Relaxed surfaces of MoO3 (I-43m)

Miller indices refer to the conventional cell with roughly a = 7.7 Å. A slab's termination, or an adsorbate's site, needn't be the most stable one. Unless it was free, the lattice is the bulk crystal's, which may come from another functional.

A (211) slab (16 Mo and 48 O atoms), relaxed in r2SCAN+U with the first 23 atoms held:
64
Lattice="6.6459 0 0 0 10.8528 0 0 0 27.1195" pbc="T T F"
Mo 0.988 5.426 11.554
O 6.64 1.331 11.985
O 6.634 4.066 12.026
O 6.634 6.787 12.026
O 6.64 9.521 11.985
Mo 5.419 2.421 12.614
Mo 5.419 8.432 12.614
O 2.245 0 12.787
O 2.21 5.426 12.812
O 4.419 1.331 13.556
O 4.46 4.066 13.564
O 4.46 6.787 13.564
O 4.419 9.521 13.556
O 6.634 2.735 14.332
Mo 3.681 5.426 14.349
O 6.634 8.118 14.332
Mo 3.204 0 14.687
O 2.21 4.095 15.118
O 2.21 6.758 15.118
O 2.203 1.36 15.159
O 2.203 9.492 15.159
Mo 0.988 3.006 15.747
Mo 0.988 7.847 15.747
O 6.103 5.428 6.907
O 5.895 10.851 6.975
O 1.846 2.769 8.141
O 1.848 8.082 8.141
Mo 5.402 5.428 8.429
Mo 5.285 0.001 8.54
O 4.306 3.996 8.612
O 4.313 6.865 8.615
O 4.235 1.442 8.769
O 4.23 9.418 8.772
Mo 2.941 2.857 9.399
Mo 2.941 7.996 9.4
O 0.006 0 9.694
O 0.021 5.425 9.654
O 2.219 4.094 10.43
O 2.22 6.756 10.429
O 2.204 1.364 10.459
O 2.201 9.485 10.461
O 4.462 2.694 11.2
O 4.462 8.158 11.201
Mo 1.373 0 11.272
O 4.408 0 15.923
O 4.381 5.426 15.946
O 0.048 1.407 16.647
O 0.051 9.449 16.646
O 6.582 4.124 16.706
O 6.58 6.732 16.708
O 2.167 2.763 17.468
O 2.167 8.09 17.468
Mo 6.047 0 17.551
Mo 5.752 5.426 17.869
O 4.555 1.254 18.338
O 4.559 9.594 18.335
O 4.573 4.115 18.524
O 4.57 6.733 18.525
Mo 3.484 2.616 18.647
Mo 3.485 8.235 18.647
O 0.358 0.001 18.929
O 0.274 5.427 19.055
O 2.845 2.509 20.196
O 2.847 8.347 20.195

A (100) slab (12 Mo and 36 O atoms), relaxed in r2SCAN+U:
48
Lattice="7.6741 0 0 0 7.6741 0 0 0 26.1322" pbc="T T F"
O 5.768 1.906 7.151
O 1.906 5.768 7.151
Mo 5.949 1.725 8.798
Mo 1.725 5.949 8.798
O 1.89 0.063 9.009
O 0.063 1.89 9.009
O 7.611 5.784 9.009
O 5.784 7.611 9.009
O 3.801 1.901 9.087
O 1.901 3.801 9.087
O 5.773 3.873 9.087
O 3.873 5.773 9.087
Mo 2.074 2.074 9.452
Mo 5.6 5.6 9.452
O 5.732 1.942 11.069
O 1.942 5.732 11.069
O 1.975 1.975 11.163
O 5.699 5.699 11.163
Mo 5.575 2.099 12.786
Mo 2.099 5.575 12.786
O 1.911 0.002 13.076
O 0.002 1.911 13.076
O 3.839 1.926 13.056
O 1.926 3.839 13.056
O 5.748 3.836 13.056
O 3.836 5.748 13.056
O 7.673 5.763 13.076
O 5.763 7.673 13.076
Mo 1.738 1.738 13.346
Mo 5.937 5.937 13.346
O 5.812 1.862 14.969
O 1.862 5.812 14.969
O 1.895 1.895 15.063
O 5.779 5.779 15.063
Mo 5.911 1.763 16.68
Mo 1.763 5.911 16.68
O 5.738 0.036 17.045
O 7.638 1.936 17.045
O 0.036 5.738 17.045
O 1.936 7.638 17.045
O 3.9 1.947 17.123
O 5.727 3.774 17.123
O 1.947 3.9 17.123
O 3.774 5.727 17.123
Mo 2.112 2.112 17.334
Mo 5.562 5.562 17.334
O 1.931 1.931 18.982
O 5.743 5.743 18.982

A (211) slab (16 Mo and 48 O atoms), relaxed in r2SCAN+U with the first 28 atoms held:
64
Lattice="6.6459 0 0 0 10.8528 0 0 0 28.6994" pbc="T T F"
Mo 3.204 2.421 11.837
Mo 3.204 8.432 11.837
O 0.029 0 12.011
O 6.64 5.426 12.035
O 2.203 1.331 12.779
O 2.245 4.066 12.787
O 2.245 6.787 12.787
O 2.203 9.521 12.779
O 4.419 2.735 13.556
Mo 1.466 5.426 13.573
O 4.419 8.118 13.556
Mo 0.988 0 13.911
O 6.64 4.095 14.341
O 6.64 6.758 14.341
O 6.634 1.36 14.383
O 6.634 9.492 14.383
Mo 5.419 3.006 14.97
Mo 5.419 7.847 14.97
O 2.245 5.426 15.144
O 2.21 0 15.168
O 4.46 1.36 15.92
O 4.419 4.095 15.912
O 4.419 6.758 15.912
O 4.46 9.492 15.92
Mo 3.681 0 16.706
O 6.634 2.692 16.689
O 6.634 8.161 16.689
Mo 3.204 5.426 17.043
O 6.562 2.57 7.229
O 6.562 8.282 7.229
Mo 3.225 0 7.58
O 2.266 1.352 7.937
O 2.266 9.501 7.937
O 2.041 3.981 8.077
O 2.041 6.872 8.077
Mo 0.748 3.047 8.639
Mo 0.748 7.806 8.639
O 4.531 0 8.676
O 6.257 4.174 9.486
O 6.257 6.679 9.486
O 0.035 1.338 9.662
O 0.035 9.515 9.662
Mo 5.888 0 10.486
O 2.151 2.692 10.477
O 2.151 8.161 10.477
Mo 5.433 5.426 10.798
O 4.404 1.309 11.129
O 4.404 9.544 11.129
O 4.361 4.086 11.235
O 4.361 6.767 11.235
O 2.256 1.383 17.615
O 2.302 4.086 17.623
O 2.302 6.766 17.623
O 2.256 9.47 17.615
Mo 0.92 2.379 18.134
Mo 0.92 8.474 18.134
O 4.404 0 18.226
O 4.606 5.426 18.338
O 0.032 1.388 19.15
O 0.032 9.465 19.15
O 0.416 3.992 19.346
O 0.416 6.861 19.346
Mo 6.03 5.426 19.538
O 5.426 5.426 21.101

A (310) slab (20 Mo and 60 O atoms), relaxed in r2SCAN+U with the first 42 atoms held:
80
Lattice="7.6741 0 0 -3.837 12.1338 0 0 0 29.1795" pbc="T T F"
O -0.021 6.057 11.542
O 3.816 6.076 11.58
Mo 5.549 6.198 11.823
O 5.74 1.812 12.144
O 1.934 1.799 12.182
O -1.934 7.902 12.189
O 1.934 7.863 12.176
Mo -1.712 9.969 12.644
O 0.021 9.726 12.765
O 3.858 9.688 12.784
Mo 2.125 9.445 12.905
O 1.934 5.481 13.366
O 5.74 5.468 13.405
O 1.903 11.512 13.36
O -1.903 11.551 13.373
Mo 5.549 1.083 13.726
O -0.021 1.223 14.007
O 3.816 1.204 13.969
Mo 1.712 1.344 14.25
O 1.903 3.048 14.615
O 5.771 3.009 14.602
O -1.934 9.093 14.57
O 1.934 9.08 14.609
Mo 2.125 5.115 15.07
O 0.021 4.834 15.211
O 3.858 4.873 15.192
Mo 5.962 4.592 15.332
O 1.903 0.614 15.832
O 5.771 0.627 15.793
O -1.934 6.659 15.787
O 1.934 6.698 15.8
Mo -2.125 8.363 16.153
O -0.021 8.503 16.434
O 3.816 8.484 16.396
Mo 1.712 8.625 16.676
O 1.903 4.239 16.997
O 5.771 4.226 17.036
O -1.903 10.289 17.029
O 1.903 10.328 17.042
Mo 5.962 0.262 17.497
O 0.021 0.019 17.618
O 0.021 12.115 17.638
O -1.806 11.475 7.311
O 5.757 3.102 8.422
O -1.899 9.151 8.553
O 0.45 10.758 8.698
O 3.556 10.815 8.737
Mo -2.184 10.787 8.787
Mo 1.908 11.184 9.5
O 1.851 0.726 9.65
O 1.871 6.789 9.727
O 5.705 0.777 9.757
Mo 5.93 2.841 10.059
O 0.028 2.599 10.212
O 3.796 2.526 10.282
Mo 2.067 2.249 10.528
O 1.892 4.254 10.688
O 5.75 4.534 10.699
O -1.885 10.413 10.93
O 1.893 10.345 11.032
Mo 1.716 5.988 11.191
Mo -1.724 11.818 17.866
O -1.889 8.033 18.177
O 1.922 7.95 18.304
O 5.765 1.744 18.37
O 1.945 1.785 18.438
Mo 1.694 3.511 18.567
O -0.053 3.518 18.844
O 3.816 3.56 18.942
Mo 5.538 3.535 19.334
O 3.864 6.725 19.452
O -1.893 11.384 19.481
O 0.133 6.918 19.672
Mo -1.66 7.123 19.678
O 5.813 5.233 19.93
Mo 2.157 6.703 19.891
O 1.906 4.867 19.953
O 5.618 2.722 20.79
O -1.972 8.08 21.017
O 2.183 7.34 21.43
